Relaxed structures from a DFT study of NMe3 adsorbed on TiN(111), with a full layer of O in the places of the next N, and H on one O in three

They can include metastable forms and reference structures, such as a clean host or a free molecule. Learned potentials proposed many of the starting structures, and made any amorphous part.

A slab (C3H13N37O24Ti48), relaxed in r2SCAN+rVV10 with the first 48 atoms held:
125
Lattice="10.3475 0 0 -5.1737 8.9612 0 0 0 31" pbc="T T F"
O 1.725 0 5
O 6.898 0 5
O -0.862 1.494 5
O 4.311 1.494 5
O 1.725 2.987 5
O 6.898 2.987 5
O -0.862 4.481 5
O 4.311 4.481 5
O -3.449 5.974 5
O 1.725 5.974 5
O -0.862 7.468 5
O 4.311 7.468 5
Ti 3.449 0 5.95
Ti 8.623 0 5.95
Ti 0.862 1.494 5.95
Ti 6.036 1.494 5.95
Ti -1.725 2.987 5.95
Ti 3.449 2.987 5.95
Ti 0.862 4.481 5.95
Ti 6.036 4.481 5.95
Ti -1.725 5.974 5.95
Ti 3.449 5.974 5.95
Ti -4.311 7.468 5.95
Ti 0.862 7.468 5.95
N 0 0 7.17
N 5.174 0 7.17
N 2.587 1.494 7.17
N 7.761 1.494 7.17
N 0 2.987 7.17
N 5.174 2.987 7.17
N -2.587 4.481 7.17
N 2.587 4.481 7.17
N 0 5.974 7.17
N 5.174 5.974 7.17
N -2.587 7.468 7.17
N 2.587 7.468 7.17
Ti 1.725 0 8.389
Ti 6.898 0 8.389
Ti -0.862 1.494 8.389
Ti 4.311 1.494 8.389
Ti 1.725 2.987 8.389
Ti 6.898 2.987 8.389
Ti -0.862 4.481 8.389
Ti 4.311 4.481 8.389
Ti -3.449 5.974 8.389
Ti 1.725 5.974 8.389
Ti -0.862 7.468 8.389
Ti 4.311 7.468 8.389
N 0.862 1.495 9.613
N 6.032 1.498 9.617
N -1.723 2.987 9.613
N 3.452 2.988 9.616
N 0.862 4.479 9.611
N 6.032 4.477 9.616
N -1.725 5.977 9.616
N 3.449 5.98 9.617
N -4.306 7.467 9.617
N 0.868 7.47 9.617
N -1.726 8.956 9.616
N 3.448 8.959 9.614
Ti 5.174 0 10.845
Ti 2.589 1.489 10.836
Ti 7.753 1.492 10.835
Ti 2.59 4.484 10.836
Ti 7.756 4.48 10.836
Ti 0.002 5.979 10.836
Ti 5.173 5.974 10.846
Ti 5.176 8.954 10.834
Ti 0.001 2.989 10.853
Ti 5.168 2.99 10.859
Ti -2.582 7.464 10.859
Ti 2.592 7.476 10.861
N -0.86 1.497 12.054
N 4.319 1.503 12.072
N 1.719 2.987 12.055
N 6.892 2.987 12.073
N -0.859 4.475 12.055
N 4.321 4.47 12.073
N -3.445 5.985 12.072
N 1.727 5.978 12.072
N -0.876 7.47 12.073
N 4.297 7.466 12.073
N 1.731 8.948 12.073
N -3.446 8.956 12.073
Ti 6.086 1.423 13.25
Ti 3.365 2.988 13.245
Ti -1.682 5.902 13.245
Ti 3.488 0.078 13.256
Ti 8.666 0.075 13.251
Ti 0.883 1.464 13.256
Ti 8.588 2.991 13.257
Ti 0.88 4.511 13.26
Ti 6.084 4.553 13.257
Ti 3.486 5.897 13.251
Ti 0.777 7.461 13.25
Ti 5.95 7.476 13.25
O 0.001 0.007 14.29
O 2.577 1.493 14.289
O 7.766 1.498 14.289
O -0.002 2.983 14.281
O -2.582 4.472 14.291
O 2.576 4.475 14.29
O 0.001 5.963 14.289
O 5.173 5.971 14.282
O -0.002 8.959 14.281
O 5.172 2.984 14.384
O -2.588 7.465 14.384
O 2.586 7.466 14.385
H 5.17 2.978 15.345
H -2.592 7.457 15.345
H 2.583 7.461 15.345
H 0.006 2.98 15.59
H -0.251 0.905 16.721
H 8.603 1.843 16.731
H 1.873 2.026 16.721
N 0.011 2.979 16.747
H 1.939 3.788 16.719
H -1.655 4.242 16.733
H -0.097 5.067 16.726
C 1.428 2.925 17.146
C -0.741 1.779 17.151
C -0.649 4.231 17.154
H -0.779 1.707 18.241
H 1.512 2.923 18.236
H -0.683 4.303 18.244

A slab (C3H13N37O24Ti48), relaxed in r2SCAN+rVV10 with the first 48 atoms held:
125
Lattice="10.3475 0 0 -5.1737 8.9612 0 0 0 31" pbc="T T F"
O 1.725 0 5
O 6.898 0 5
O -0.862 1.494 5
O 4.311 1.494 5
O 1.725 2.987 5
O 6.898 2.987 5
O -0.862 4.481 5
O 4.311 4.481 5
O -3.449 5.974 5
O 1.725 5.974 5
O -0.862 7.468 5
O 4.311 7.468 5
Ti 3.449 0 5.95
Ti 8.623 0 5.95
Ti 0.862 1.494 5.95
Ti 6.036 1.494 5.95
Ti -1.725 2.987 5.95
Ti 3.449 2.987 5.95
Ti 0.862 4.481 5.95
Ti 6.036 4.481 5.95
Ti -1.725 5.974 5.95
Ti 3.449 5.974 5.95
Ti -4.311 7.468 5.95
Ti 0.862 7.468 5.95
N 0 0 7.17
N 5.174 0 7.17
N 2.587 1.494 7.17
N 7.761 1.494 7.17
N 0 2.987 7.17
N 5.174 2.987 7.17
N -2.587 4.481 7.17
N 2.587 4.481 7.17
N 0 5.974 7.17
N 5.174 5.974 7.17
N -2.587 7.468 7.17
N 2.587 7.468 7.17
Ti 1.725 0 8.389
Ti 6.898 0 8.389
Ti -0.862 1.494 8.389
Ti 4.311 1.494 8.389
Ti 1.725 2.987 8.389
Ti 6.898 2.987 8.389
Ti -0.862 4.481 8.389
Ti 4.311 4.481 8.389
Ti -3.449 5.974 8.389
Ti 1.725 5.974 8.389
Ti -0.862 7.468 8.389
Ti 4.311 7.468 8.389
N 0.862 1.496 9.616
N 6.035 1.499 9.617
N -1.719 2.986 9.617
N 3.454 2.989 9.617
N 0.861 4.476 9.616
N 6.035 4.479 9.614
N -1.725 5.976 9.613
N 3.446 5.979 9.617
N -4.31 7.468 9.613
N 0.865 7.468 9.616
N -1.725 8.96 9.611
N 3.446 8.958 9.616
Ti 5.176 0.004 10.836
Ti 10.343 -0.001 10.836
Ti 2.588 1.498 10.837
Ti 7.76 1.494 10.845
Ti 2.587 4.48 10.845
Ti 7.763 4.473 10.835
Ti 0.002 5.97 10.836
Ti 5.166 5.973 10.835
Ti 0.005 2.984 10.859
Ti 5.178 2.995 10.861
Ti -2.586 7.469 10.853
Ti 2.582 7.47 10.859
N -0.858 1.505 12.072
N 4.313 1.497 12.072
N 1.71 2.99 12.073
N 6.884 2.985 12.073
N -0.86 4.475 12.073
N 4.317 4.467 12.073
N -3.447 5.977 12.054
N 1.732 5.983 12.072
N -0.868 7.468 12.055
N 4.306 7.468 12.074
N -3.446 8.956 12.055
N 1.734 8.95 12.073
Ti 0.905 1.421 13.245
Ti 0.778 7.469 13.245
Ti 3.466 0.03 13.261
Ti 8.671 0.073 13.257
Ti 6.073 1.416 13.251
Ti 3.364 2.981 13.251
Ti 8.537 2.995 13.25
Ti 0.901 4.559 13.257
Ti 6.079 4.555 13.251
Ti -1.704 5.945 13.257
Ti 3.499 5.903 13.25
Ti 6.001 7.471 13.257
O 2.586 1.482 14.289
O 7.76 1.491 14.282
O -2.588 4.487 14.29
O 2.585 4.478 14.282
O -0.009 5.975 14.29
O 5.18 5.976 14.289
O -2.589 7.464 14.282
O -5.168 8.954 14.291
O -0.01 8.955 14.29
O -0.002 2.985 14.384
O 5.172 2.985 14.385
O 2.586 7.465 14.384
H -0.004 2.975 15.345
H 5.171 2.982 15.345
H 2.579 7.459 15.345
H -2.59 7.457 15.593
H 2.718 0.581 16.738
H -2.354 5.378 16.723
H -0.849 6.298 16.738
H 5.884 6.527 16.737
H -4.507 8.291 16.726
H -0.908 8.697 16.726
N -2.59 7.456 16.75
C -1.855 6.245 17.155
C -4.006 7.424 17.155
C -1.909 8.697 17.156
H -1.82 6.171 18.245
H -4.086 7.429 18.246
H -1.864 8.764 18.246

A slab (C3H13N37O24Ti48), relaxed in rev-vdW-DF2 with the first 48 atoms held:
125
Lattice="10.362 0 0 -5.181 8.9737 0 0 0 31.0434" pbc="T T F"
O 1.727 0 5.007
O 6.908 0 5.007
O -0.863 1.496 5.007
O 4.317 1.496 5.007
O 1.727 2.991 5.007
O 6.908 2.991 5.007
O -0.863 4.487 5.007
O 4.317 4.487 5.007
O -3.454 5.982 5.007
O 1.727 5.982 5.007
O -0.863 7.479 5.007
O 4.317 7.479 5.007
Ti 3.454 0 5.958
Ti 8.635 0 5.958
Ti 0.863 1.496 5.958
Ti 6.045 1.496 5.958
Ti -1.727 2.991 5.958
Ti 3.454 2.991 5.958
Ti 0.863 4.487 5.958
Ti 6.045 4.487 5.958
Ti -1.727 5.982 5.958
Ti 3.454 5.982 5.958
Ti -4.317 7.479 5.958
Ti 0.863 7.479 5.958
N 0 0 7.18
N 5.181 0 7.18
N 2.591 1.496 7.18
N 7.772 1.496 7.18
N 0 2.991 7.18
N 5.181 2.991 7.18
N -2.591 4.487 7.18
N 2.591 4.487 7.18
N 0 5.982 7.18
N 5.181 5.982 7.18
N -2.591 7.479 7.18
N 2.591 7.479 7.18
Ti 1.727 0 8.401
Ti 6.908 0 8.401
Ti -0.863 1.496 8.401
Ti 4.317 1.496 8.401
Ti 1.727 2.991 8.401
Ti 6.908 2.991 8.401
Ti -0.863 4.487 8.401
Ti 4.317 4.487 8.401
Ti -3.454 5.982 8.401
Ti 1.727 5.982 8.401
Ti -0.863 7.479 8.401
Ti 4.317 7.479 8.401
N 0.863 1.497 9.627
N 6.041 1.5 9.63
N -1.726 2.992 9.626
N 3.457 2.992 9.629
N 0.863 4.486 9.624
N 6.041 4.484 9.629
N -1.727 5.985 9.629
N 3.453 5.988 9.63
N -4.312 7.477 9.63
N 0.869 7.481 9.63
N -1.728 8.969 9.629
N 3.453 8.972 9.628
Ti 7.764 1.495 10.85
Ti -5.178 8.967 10.85
Ti 5.181 0 10.86
Ti 2.592 1.492 10.851
Ti 0.001 2.993 10.867
Ti 5.176 2.994 10.874
Ti 2.593 4.491 10.851
Ti 7.767 4.487 10.851
Ti 0.002 5.987 10.851
Ti 5.18 5.983 10.86
Ti -2.586 7.476 10.874
Ti 2.595 7.486 10.876
N -0.862 1.499 12.068
N 4.324 1.505 12.086
N 1.721 2.991 12.069
N 6.901 2.991 12.088
N -0.861 4.482 12.069
N 4.326 4.476 12.088
N -3.45 5.994 12.086
N 1.73 5.987 12.087
N -0.877 7.481 12.088
N 4.303 7.477 12.088
N -3.451 8.968 12.088
N 1.733 8.961 12.088
Ti 3.492 0.078 13.274
Ti 8.678 0.074 13.269
Ti 6.094 1.426 13.268
Ti 0.883 1.467 13.272
Ti 3.37 2.992 13.263
Ti 8.6 2.994 13.272
Ti 0.88 4.517 13.276
Ti 6.093 4.559 13.274
Ti -1.685 5.911 13.263
Ti 3.49 5.906 13.268
Ti 0.779 7.472 13.268
Ti 5.959 7.486 13.268
O 0 0.007 14.316
O 2.581 1.496 14.316
O 7.777 1.5 14.315
O -0.002 2.988 14.307
O -2.585 4.479 14.316
O 2.58 4.481 14.316
O 0 5.971 14.315
O 5.18 5.98 14.308
O -0.002 8.972 14.308
O 5.179 2.989 14.409
O -2.592 7.476 14.409
O 2.589 7.477 14.41
H 5.176 2.983 15.381
H -2.596 7.471 15.381
H 2.587 7.471 15.381
H -0.005 2.985 15.626
H -0.211 0.891 16.777
H 8.622 1.795 16.771
H 1.892 2.078 16.772
N -0.006 2.985 16.794
H 1.91 3.855 16.776
H -1.717 4.209 16.776
H -0.17 5.083 16.77
C -0.73 1.761 17.201
C 1.417 2.97 17.201
C -0.704 4.225 17.2
H -0.774 1.693 18.299
H 1.497 2.967 18.299
H -0.741 4.297 18.299

A slab (C3H13N37O24Ti48), relaxed in vdW-DF2 with the first 48 atoms held:
125
Lattice="10.6041 0 0 -5.3021 9.1834 0 0 0 31.7688" pbc="T T F"
O 1.768 0 5.124
O 7.069 0 5.124
O -0.883 1.531 5.124
O 4.418 1.531 5.124
O 1.768 3.061 5.124
O 7.069 3.061 5.124
O -0.883 4.592 5.124
O 4.418 4.592 5.124
O -3.535 6.122 5.124
O 1.768 6.122 5.124
O -0.883 7.653 5.124
O 4.418 7.653 5.124
Ti 3.534 0 6.098
Ti 8.837 0 6.098
Ti 0.883 1.531 6.098
Ti 6.186 1.531 6.098
Ti -1.768 3.061 6.098
Ti 3.534 3.061 6.098
Ti 0.883 4.592 6.098
Ti 6.186 4.592 6.098
Ti -1.768 6.122 6.098
Ti 3.534 6.122 6.098
Ti -4.418 7.653 6.098
Ti 0.883 7.653 6.098
N 0 0 7.348
N 5.302 0 7.348
N 2.651 1.531 7.348
N 7.953 1.531 7.348
N 0 3.061 7.348
N 5.302 3.061 7.348
N -2.651 4.592 7.348
N 2.651 4.592 7.348
N 0 6.122 7.348
N 5.302 6.122 7.348
N -2.651 7.653 7.348
N 2.651 7.653 7.348
Ti 1.768 0 8.597
Ti 7.069 0 8.597
Ti -0.883 1.531 8.597
Ti 4.418 1.531 8.597
Ti 1.768 3.061 8.597
Ti 7.069 3.061 8.597
Ti -0.883 4.592 8.597
Ti 4.418 4.592 8.597
Ti -3.535 6.122 8.597
Ti 1.768 6.122 8.597
Ti -0.883 7.653 8.597
Ti 4.418 7.653 8.597
N 0.883 1.532 9.848
N -1.766 3.062 9.848
N 0.883 4.591 9.847
N 6.181 1.536 9.854
N 3.537 3.062 9.853
N 6.181 4.587 9.853
N -1.768 6.125 9.853
N 3.534 6.129 9.854
N -4.412 7.652 9.854
N 0.89 7.656 9.854
N -1.769 9.178 9.853
N 3.533 9.182 9.851
Ti 5.303 -0.001 11.107
Ti 2.652 1.524 11.095
Ti 7.944 1.531 11.093
Ti 0.001 3.064 11.126
Ti 5.292 3.065 11.134
Ti 2.654 4.598 11.095
Ti 7.946 4.59 11.094
Ti 0.004 6.128 11.095
Ti 5.301 6.123 11.108
Ti -2.644 7.646 11.134
Ti 2.658 7.666 11.136
Ti -5.297 9.176 11.093
N 9.72 1.53 12.345
N 1.766 3.061 12.346
N -0.884 4.591 12.346
N 4.425 1.539 12.37
N 7.065 3.061 12.37
N 4.427 4.582 12.371
N -3.532 6.132 12.37
N 1.768 6.124 12.369
N -0.896 7.656 12.371
N 4.405 7.651 12.372
N -3.533 9.18 12.37
N 1.772 9.171 12.371
Ti 3.578 0.094 13.588
Ti 8.886 0.086 13.577
Ti 6.248 1.45 13.581
Ti 0.903 1.505 13.588
Ti 3.438 3.063 13.572
Ti 8.804 3.066 13.586
Ti 0.9 4.62 13.592
Ti 6.245 4.676 13.588
Ti -1.718 6.04 13.572
Ti 3.575 6.03 13.582
Ti 0.783 7.642 13.582
Ti 6.084 7.667 13.582
O 0.001 0.012 14.631
O 2.638 1.532 14.631
O 7.962 1.538 14.63
O -0.003 3.058 14.596
O -2.643 4.581 14.632
O 2.636 4.586 14.631
O 0.002 6.107 14.631
O 5.301 6.12 14.619
O -0.002 9.182 14.619
O 5.301 3.059 14.724
O -2.653 7.651 14.724
O 2.65 7.652 14.724
H 5.297 3.054 15.692
H -2.656 7.647 15.692
H 2.647 7.645 15.693
H -0.02 3.049 16.053
H -0.264 0.945 17.135
H 8.827 1.859 17.126
H 1.877 2.124 17.141
H 1.913 3.891 17.147
H -1.728 4.303 17.134
H -0.18 5.157 17.137
N -0.027 3.047 17.153
C -0.778 1.807 17.557
C 1.42 3.016 17.567
C -0.726 4.315 17.561
H -0.822 1.746 18.646
H 1.487 3.011 18.657
H -0.762 4.378 18.65
